Relaxed structures: P-3m1 CaMg2Bi2(0001) on P-3m1 HfS2(0001)

4 cells of CaMg2Bi2(0001) on 7 of HfS2(0001), with [2-1-10] along [5-4-10]; the film is strained by +1.4% and +1.4% in the plane and −0.9% along its normal. The learned potential PET-MAD placed the film on the substrate, for up to three pairs of terminations. DFT then relaxed up to 6 Å on each side of the interface, with the rest of the substrate held and the rest of the film rigid, and the same atoms of each slab alone.

The interface (24 Bi, 12 Ca, 28 Hf, 24 Mg and 56 S atoms), relaxed in r2SCAN+rVV10:
144
Lattice="-1.8149 9.4306 0 -7.2596 -6.287 0 0 0 57.6" pbc="T T F"
S -7.261 -2.104 7.13
S -3.632 -2.104 7.13
S -5.446 1.04 7.13
S -1.817 1.04 7.13
S -7.261 4.183 7.13
S -3.631 4.183 7.13
S -1.817 7.327 7.13
Hf -5.45 -3.157 8.565
Hf -7.265 -0.014 8.565
Hf -3.635 -0.014 8.565
Hf -5.45 3.13 8.565
Hf -1.82 3.13 8.565
Hf -3.635 6.273 8.565
Hf -1.82 9.417 8.565
S -7.263 -4.199 10
S -5.448 -1.055 10
S -1.818 -1.055 10
S -7.263 2.088 10
S -3.633 2.088 10
S -5.448 5.232 10
S -1.818 5.232 10
S -7.26 -2.096 13.011
S -3.63 -2.096 13.011
S -5.445 1.048 13.011
S -1.815 1.048 13.011
S -7.26 4.191 13.011
S -3.63 4.191 13.011
S -1.815 7.335 13.011
Hf -5.445 -3.143 14.447
Hf -7.26 0 14.447
Hf -3.63 0 14.447
Hf 0 0 14.447
Hf -5.445 3.143 14.447
Hf -1.815 3.144 14.447
Hf -3.63 6.287 14.447
S -7.26 -4.191 15.883
S -5.445 -1.048 15.883
S -1.815 -1.048 15.883
S -7.26 2.096 15.883
S -3.63 2.096 15.883
S -5.445 5.239 15.883
S -1.815 5.239 15.883
S -7.26 -2.096 18.896
S -3.63 -2.096 18.896
S -5.445 1.048 18.896
S -1.815 1.048 18.896
S -7.26 4.191 18.896
S -3.63 4.191 18.896
S -1.815 7.335 18.896
Hf -5.445 -3.143 20.332
Hf -7.26 0 20.332
Hf -3.63 0 20.332
Hf 0 0 20.332
Hf -5.445 3.143 20.332
Hf -1.815 3.144 20.332
Hf -3.63 6.287 20.332
S -7.26 -4.191 21.768
S -5.445 -1.048 21.768
S -1.815 -1.048 21.768
S -7.26 2.096 21.768
S -3.63 2.096 21.768
S -5.445 5.239 21.768
S -1.815 5.239 21.768
S -7.267 -2.106 24.698
S -3.596 -2.073 24.688
S -5.464 1.078 24.7
S -1.783 1.065 24.741
S -7.257 4.18 24.738
S -3.621 4.206 24.712
S -1.824 7.368 24.747
Hf -5.411 -3.117 26.105
Hf -7.252 -0.029 26.123
Hf -3.655 0.02 26.111
Hf -5.424 3.149 26.14
Hf -1.816 3.156 26.144
Hf -3.633 6.284 26.139
Hf -9.06 3.153 26.18
S -5.434 -1.05 27.549
S -7.212 -4.162 27.643
S -1.839 -1.022 27.642
S -7.245 2.064 27.645
S -3.626 2.1 27.626
S -5.427 5.245 27.618
S -1.824 5.231 27.638
Mg -3.51 4.296 29.949
Mg -6.344 -3.639 30.091
Mg -2.553 -0.482 30.106
Mg -7.171 1.23 30.123
Bi -5.352 -0.963 30.959
Bi -1.781 2.173 31.056
Bi -6.233 3.815 31.052
Bi -2.592 6.863 31.081
Ca -7.16 -6.183 32.792
Ca -3.521 -3.035 32.791
Ca -8.064 -1.501 32.792
Ca -4.464 1.676 32.792
Bi -6.253 -3.573 34.654
Bi -2.629 -0.426 34.651
Bi -7.167 1.139 34.652
Bi -3.534 4.285 34.66
Mg -5.35 -0.954 35.602
Mg -1.72 2.19 35.602
Mg -6.257 3.762 35.602
Mg -2.627 6.905 35.602
Mg -6.254 -3.573 37.584
Mg -2.624 -0.429 37.584
Mg -7.161 1.143 37.584
Mg -3.532 4.286 37.584
Bi -5.347 -0.953 38.558
Bi -1.718 2.191 38.558
Bi -6.255 3.763 38.558
Bi -2.625 6.906 38.558
Ca -7.164 -6.193 40.386
Ca -3.534 -3.049 40.386
Ca -8.071 -1.478 40.386
Ca -4.441 1.666 40.386
Bi -6.257 -3.573 42.213
Bi -2.627 -0.43 42.213
Bi -7.164 1.142 42.213
Bi -3.534 4.285 42.213
Mg -5.35 -0.954 43.185
Mg -1.72 2.19 43.185
Mg -6.257 3.762 43.185
Mg -2.627 6.905 43.185
Mg -6.254 -3.573 45.167
Mg -2.624 -0.429 45.167
Mg -7.161 1.143 45.167
Mg -3.532 4.286 45.167
Bi -5.347 -0.953 46.14
Bi -1.718 2.191 46.14
Bi -6.255 3.763 46.14
Bi -2.625 6.906 46.14
Ca -7.158 -6.193 47.98
Ca -3.529 -3.05 47.98
Ca -8.066 -1.478 47.98
Ca -4.436 1.666 47.98
Bi -6.254 -3.574 49.925
Bi -2.624 -0.431 49.925
Bi -7.162 1.141 49.925
Bi -3.532 4.284 49.925
Mg -5.35 -0.953 50.492
Mg -1.72 2.191 50.492
Mg -6.258 3.763 50.492
Mg -2.628 6.906 50.492

The strained slab of P-3m1 CaMg2Bi2(0001) alone (24 Bi, 12 Ca and 24 Mg atoms), relaxed in r2SCAN+rVV10:
60
Lattice="-1.8149 9.4306 0 -7.2596 -6.287 0 0 0 33.6" pbc="T T F"
Mg -6.257 -3.571 6.655
Mg -2.629 -0.427 6.655
Mg -7.165 1.144 6.655
Mg -3.535 4.288 6.655
Bi -5.351 -0.952 7.245
Bi -1.72 2.192 7.242
Bi -6.257 3.763 7.244
Bi -2.628 6.908 7.243
Ca -7.163 -6.193 9.213
Ca -3.533 -3.049 9.214
Ca -8.069 -1.479 9.212
Ca -4.441 1.668 9.214
Bi -6.255 -3.572 11.033
Bi -2.625 -0.428 11.033
Bi -7.162 1.144 11.033
Bi -3.532 4.287 11.033
Mg -5.348 -0.952 12.016
Mg -1.718 2.191 12.016
Mg -6.255 3.763 12.016
Mg -2.625 6.907 12.016
Mg -6.252 -3.571 13.998
Mg -2.622 -0.428 13.998
Mg -7.159 1.144 13.998
Mg -3.53 4.287 13.998
Bi -5.345 -0.951 14.972
Bi -1.716 2.192 14.972
Bi -6.253 3.764 14.972
Bi -2.623 6.907 14.972
Ca -7.162 -6.191 16.8
Ca -3.532 -3.048 16.8
Ca -8.069 -1.476 16.8
Ca -4.439 1.667 16.8
Bi -6.255 -3.572 18.627
Bi -2.625 -0.429 18.627
Bi -7.162 1.143 18.627
Bi -3.532 4.287 18.627
Mg -5.348 -0.952 19.599
Mg -1.718 2.191 19.599
Mg -6.255 3.763 19.599
Mg -2.625 6.907 19.599
Mg -6.252 -3.571 21.581
Mg -2.622 -0.428 21.581
Mg -7.159 1.144 21.581
Mg -3.53 4.287 21.581
Bi -5.345 -0.951 22.554
Bi -1.716 2.192 22.554
Bi -6.253 3.764 22.554
Bi -2.623 6.907 22.554
Ca -7.156 -6.192 24.395
Ca -3.526 -3.048 24.395
Ca -8.064 -1.476 24.395
Ca -4.434 1.667 24.395
Bi -6.252 -3.573 26.339
Bi -2.622 -0.429 26.339
Bi -7.16 1.142 26.339
Bi -3.53 4.286 26.339
Mg -5.348 -0.951 26.906
Mg -1.718 2.192 26.906
Mg -6.256 3.764 26.906
Mg -2.626 6.908 26.906
